Relaxed structures from a DFT study of the Ta-terminated rock-salt TaN(111) / fcc Al(111) junction

They can include metastable forms and reference structures, such as a clean host or a free molecule. Learned potentials proposed many of the starting structures, and made any amorphous part.

The stack (80 Al, 52 N and 52 Ta atoms), relaxed in r2SCAN under constraints:
184
Lattice="11.2539 0 0 -5.627 9.7462 0 0 0 34" pbc="T T F"
N 1.731 0.5 6.5
N 9.955 1.25 6.5
N 6.925 1.999 6.5
N 3.896 2.749 6.5
N 0.866 3.499 6.5
N -2.164 4.248 6.5
N 6.06 4.998 6.5
N 3.03 5.748 6.5
N 0 6.497 6.5
N -3.03 7.247 6.5
N 5.194 7.997 6.5
N 2.164 8.747 6.5
N -0.866 9.496 6.5
Ta 6.493 0.25 7.762
Ta 3.463 1 7.762
Ta 0.433 1.749 7.762
Ta 8.657 2.499 7.762
Ta 5.627 3.249 7.762
Ta 2.597 3.998 7.762
Ta -0.433 4.748 7.762
Ta 7.791 5.498 7.762
Ta 4.761 6.248 7.762
Ta 1.731 6.997 7.762
Ta -1.299 7.747 7.762
Ta -4.328 8.497 7.762
Ta 3.896 9.246 7.762
N 0 0 9.024
N 8.224 0.75 9.024
N 5.194 1.499 9.024
N 2.164 2.249 9.024
N -0.866 2.999 9.024
N 7.358 3.749 9.024
N 4.328 4.498 9.024
N 1.299 5.248 9.024
N -1.731 5.998 9.024
N 6.493 6.747 9.024
N 3.463 7.497 9.024
N 0.433 8.247 9.024
N -2.597 8.996 9.024
Ta 10.036 1.188 10.343
Ta 0.867 3.344 10.341
Ta 3.126 5.68 10.349
Ta -2.995 7.142 10.335
Ta -0.793 9.397 10.34
Ta 1.594 0.653 10.387
Ta 6.929 1.889 10.398
Ta 3.774 2.893 10.387
Ta -2.231 4.455 10.429
Ta 5.857 5.18 10.383
Ta -0.116 6.631 10.399
Ta 5.163 7.969 10.414
Ta 1.999 8.907 10.379
N 8.739 2.562 11.399
N 3.46 0.973 11.472
N 5.634 3.292 11.522
N 1.747 7.006 11.505
N -4.247 8.524 11.487
N -0.371 4.731 11.552
N 7.543 5.554 11.719
N 3.738 9.242 11.685
N 6.262 0.284 11.812
N 0.28 1.849 11.82
N 2.402 4.1 11.763
N 4.577 6.273 11.844
N -1.471 7.88 11.787
Ta 8.057 0.98 12.783
Ta 7.355 3.673 12.814
Ta -1.851 5.964 12.769
Ta 5.564 9.679 12.811
Ta 4.925 1.669 12.934
Ta 2.123 2.187 12.886
Ta -1.106 3.162 12.936
Ta 4.253 4.342 12.931
Ta 6.329 6.977 12.883
Ta 0.38 8.151 12.927
Ta -2.804 9.212 12.945
Ta 1.112 5.446 12.965
Ta 3.179 7.525 13.054
N 9.824 1.286 14.027
N 6.743 2.055 14.14
N 0.688 3.535 14.091
N 5.966 5.007 14.077
N -3.131 7.254 14.087
N 2.042 9.011 14.104
N -0.967 9.548 14.109
N 1.411 0.661 14.246
N -2.376 4.399 14.2
N 2.966 5.722 14.179
N -0.298 6.595 14.234
N 4.966 8.04 14.185
N 3.531 2.9 14.338
Ta 3.193 1.06 15.434
Ta 8.493 2.588 15.396
Ta 5.37 3.153 15.426
Ta 4.688 6.255 15.449
Ta 1.569 7.193 15.376
Ta -4.449 8.535 15.4
Ta 3.825 9.365 15.415
Ta 6.355 0.314 15.454
Ta 0.158 1.906 15.485
Ta 2.178 4.226 15.512
Ta -0.717 4.948 15.491
Ta 7.55 5.508 15.485
Ta -1.526 7.906 15.455
Al 9.784 1.599 17.705
Al 1.681 1.69 17.735
Al 4.496 1.698 17.726
Al 7.109 1.762 17.705
Al 8.591 4.094 17.721
Al 5.859 4.405 17.733
Al -1.435 6.402 17.747
Al 6.909 6.811 17.728
Al -0.011 8.712 17.708
Al 2.606 8.869 17.734
Al -2.775 9.021 17.677
Al 5.469 9.082 17.704
Al 0.165 3.817 17.775
Al 1.42 6.152 17.799
Al 3.163 4.077 17.972
Al 4.131 6.625 18.026
Al 0.058 0.81 20.047
Al 8.453 0.829 20.044
Al 7.104 3.308 20.045
Al 2.885 0.805 20.101
Al 5.669 0.828 20.063
Al -1.337 3.244 20.062
Al 1.5 3.222 20.113
Al -2.742 5.728 20.063
Al 0.061 5.675 20.1
Al 5.699 5.736 20.133
Al -1.352 8.141 20.105
Al 1.432 8.114 20.089
Al -4.151 8.16 20.102
Al 4.261 8.182 20.149
Al 4.326 3.244 20.171
Al 2.856 5.691 20.191
Al 1.473 0.024 22.434
Al 4.289 0.014 22.436
Al 7.105 0.015 22.424
Al 9.915 0.043 22.44
Al 8.502 2.45 22.41
Al 0.053 2.455 22.429
Al -1.359 4.886 22.424
Al 7.102 4.877 22.441
Al -2.753 7.326 22.431
Al 0.054 7.331 22.44
Al 5.702 7.334 22.447
Al 2.873 2.44 22.453
Al 5.71 2.43 22.451
Al 1.447 4.886 22.461
Al 4.291 4.88 22.461
Al 2.877 7.341 22.462
Al 1.473 1.639 24.763
Al 4.287 1.639 24.763
Al 7.1 1.639 24.763
Al 9.914 1.639 24.763
Al 0.066 4.075 24.763
Al 2.88 4.075 24.763
Al 5.693 4.075 24.763
Al 8.507 4.075 24.763
Al -1.34 6.512 24.763
Al 1.473 6.512 24.763
Al 4.287 6.512 24.763
Al 7.1 6.512 24.763
Al -2.747 8.948 24.763
Al 0.066 8.948 24.763
Al 2.88 8.948 24.763
Al 5.693 8.948 24.763
Al 0.066 0.827 27.076
Al 2.88 0.827 27.076
Al 5.693 0.827 27.076
Al 8.507 0.827 27.076
Al -1.34 3.263 27.076
Al 1.473 3.263 27.076
Al 4.287 3.263 27.076
Al 7.1 3.263 27.076
Al -2.747 5.7 27.076
Al 0.066 5.7 27.076
Al 2.88 5.7 27.076
Al 5.693 5.7 27.076
Al -4.154 8.136 27.076
Al -1.34 8.136 27.076
Al 1.473 8.136 27.076
Al 4.287 8.136 27.076

One of the parted halves (52 N and 52 Ta atoms), relaxed in r2SCAN with the first 39 atoms held:
104
Lattice="11.2539 0 0 -5.627 9.7462 0 0 0 34" pbc="T T F"
N 1.731 0.5 6.5
N 9.955 1.25 6.5
N 6.925 1.999 6.5
N 3.896 2.749 6.5
N 0.866 3.499 6.5
N -2.164 4.248 6.5
N 6.06 4.998 6.5
N 3.03 5.748 6.5
N 0 6.497 6.5
N -3.03 7.247 6.5
N 5.194 7.997 6.5
N 2.164 8.747 6.5
N -0.866 9.496 6.5
Ta 6.493 0.25 7.762
Ta 3.463 1 7.762
Ta 0.433 1.749 7.762
Ta 8.657 2.499 7.762
Ta 5.627 3.249 7.762
Ta 2.597 3.998 7.762
Ta -0.433 4.748 7.762
Ta 7.791 5.498 7.762
Ta 4.761 6.248 7.762
Ta 1.731 6.997 7.762
Ta -1.299 7.747 7.762
Ta -4.328 8.497 7.762
Ta 3.896 9.246 7.762
N 0 0 9.024
N 8.224 0.75 9.024
N 5.194 1.499 9.024
N 2.164 2.249 9.024
N -0.866 2.999 9.024
N 7.358 3.749 9.024
N 4.328 4.498 9.024
N 1.299 5.248 9.024
N -1.731 5.998 9.024
N 6.493 6.747 9.024
N 3.463 7.497 9.024
N 0.433 8.247 9.024
N -2.597 8.996 9.024
Ta 9.889 1.082 10.338
Ta 3.788 2.895 10.343
Ta 1.029 3.522 10.344
Ta 6.087 4.902 10.348
Ta 2.995 5.593 10.329
Ta -0.123 6.613 10.332
Ta -2.855 7.266 10.344
Ta 5.084 8.126 10.341
Ta 2.311 8.796 10.328
Ta -0.92 9.341 10.339
Ta 1.724 0.497 10.385
Ta 6.973 2.091 10.365
Ta -2.256 4.267 10.357
N -4.381 8.321 11.526
N 6.507 0.263 11.585
N 3.62 1.034 11.564
N 0.31 1.871 11.569
N -0.434 4.746 11.558
N 4.761 6.229 11.573
N 8.773 2.409 11.66
N 5.482 3.213 11.687
N 7.796 5.635 11.677
N 1.724 7.006 11.67
N 2.595 4.043 11.828
N -1.275 7.748 11.829
N 3.865 9.245 11.827
Ta 7.36 3.744 12.641
Ta 0.164 0.053 12.798
Ta 2.143 2.092 12.791
Ta -2.765 9.085 12.804
Ta 5.273 1.448 13.024
Ta -0.876 3.108 13.023
Ta 1.154 5.241 13.018
Ta -1.678 5.942 13.028
Ta 6.389 6.749 13.022
Ta 3.561 7.41 13.007
Ta 0.457 8.395 13.035
Ta 8.165 0.777 13.058
Ta 4.339 4.568 13.069
N 10.038 1.218 14.087
N 6.941 2.234 14.146
N 3.835 2.723 14.09
N 1.011 3.373 14.107
N -2.387 4.224 14.139
N 6.222 4.892 14.109
N -3.02 7.285 14.075
N 5.197 8.23 14.14
N 2.273 8.653 14.145
N -1.092 9.445 14.114
N 2.864 5.738 14.163
N 0.037 6.664 14.175
N 1.73 0.555 14.256
Ta 6.469 0.297 15.236
Ta -0.455 4.748 15.236
Ta 4.776 6.276 15.235
Ta 8.663 2.512 15.337
Ta -4.342 8.498 15.316
Ta 3.504 1.059 15.366
Ta 0.375 1.808 15.378
Ta 5.582 3.291 15.368
Ta 2.606 4.032 15.36
Ta 7.776 5.561 15.378
Ta 1.728 7.026 15.402
Ta -1.312 7.745 15.358
Ta 3.848 9.302 15.378

One of the parted halves (80 Al atoms), relaxed in r2SCAN with the first 32 atoms held:
80
Lattice="11.2539 0 0 -5.627 9.7462 0 0 0 34" pbc="T T F"
Al 1.473 1.639 24.763
Al 4.287 1.639 24.763
Al 7.1 1.639 24.763
Al 9.914 1.639 24.763
Al 0.066 4.075 24.763
Al 2.88 4.075 24.763
Al 5.693 4.075 24.763
Al 8.507 4.075 24.763
Al -1.34 6.512 24.763
Al 1.473 6.512 24.763
Al 4.287 6.512 24.763
Al 7.1 6.512 24.763
Al -2.747 8.948 24.763
Al 0.066 8.948 24.763
Al 2.88 8.948 24.763
Al 5.693 8.948 24.763
Al 0.066 0.827 27.076
Al 2.88 0.827 27.076
Al 5.693 0.827 27.076
Al 8.507 0.827 27.076
Al -1.34 3.263 27.076
Al 1.473 3.263 27.076
Al 4.287 3.263 27.076
Al 7.1 3.263 27.076
Al -2.747 5.7 27.076
Al 0.066 5.7 27.076
Al 2.88 5.7 27.076
Al 5.693 5.7 27.076
Al -4.154 8.136 27.076
Al -1.34 8.136 27.076
Al 1.473 8.136 27.076
Al 4.287 8.136 27.076
Al 1.443 1.592 17.753
Al 4.257 1.593 17.752
Al 7.07 1.592 17.752
Al 9.884 1.592 17.752
Al 0.036 4.029 17.752
Al 2.849 4.029 17.751
Al 5.664 4.029 17.752
Al 8.478 4.028 17.753
Al -1.37 6.465 17.752
Al 1.443 6.465 17.752
Al 4.257 6.465 17.752
Al 7.071 6.465 17.751
Al -2.777 8.902 17.752
Al 0.036 8.902 17.753
Al 2.85 8.901 17.752
Al 5.664 8.901 17.753
Al 0.041 0.79 20.103
Al 2.855 0.791 20.103
Al 5.668 0.79 20.102
Al 8.482 0.79 20.103
Al -1.366 3.227 20.103
Al 1.448 3.227 20.103
Al 4.262 3.227 20.103
Al 7.075 3.226 20.103
Al -2.773 5.663 20.103
Al 0.041 5.664 20.103
Al 2.854 5.663 20.103
Al 5.669 5.663 20.103
Al -4.179 8.1 20.103
Al -1.366 8.1 20.103
Al 1.448 8.1 20.103
Al 4.262 8.099 20.103
Al 0.053 2.433 22.434
Al 2.867 2.433 22.434
Al 5.681 2.432 22.434
Al 8.494 2.433 22.434
Al -1.353 4.87 22.434
Al 1.46 4.869 22.434
Al 4.273 4.869 22.434
Al 7.087 4.87 22.434
Al -2.76 7.306 22.434
Al 0.053 7.306 22.435
Al 2.867 7.305 22.434
Al 5.68 7.306 22.434
Al -4.167 9.742 22.434
Al -1.353 9.743 22.434
Al 1.46 9.742 22.434
Al 4.273 9.742 22.434
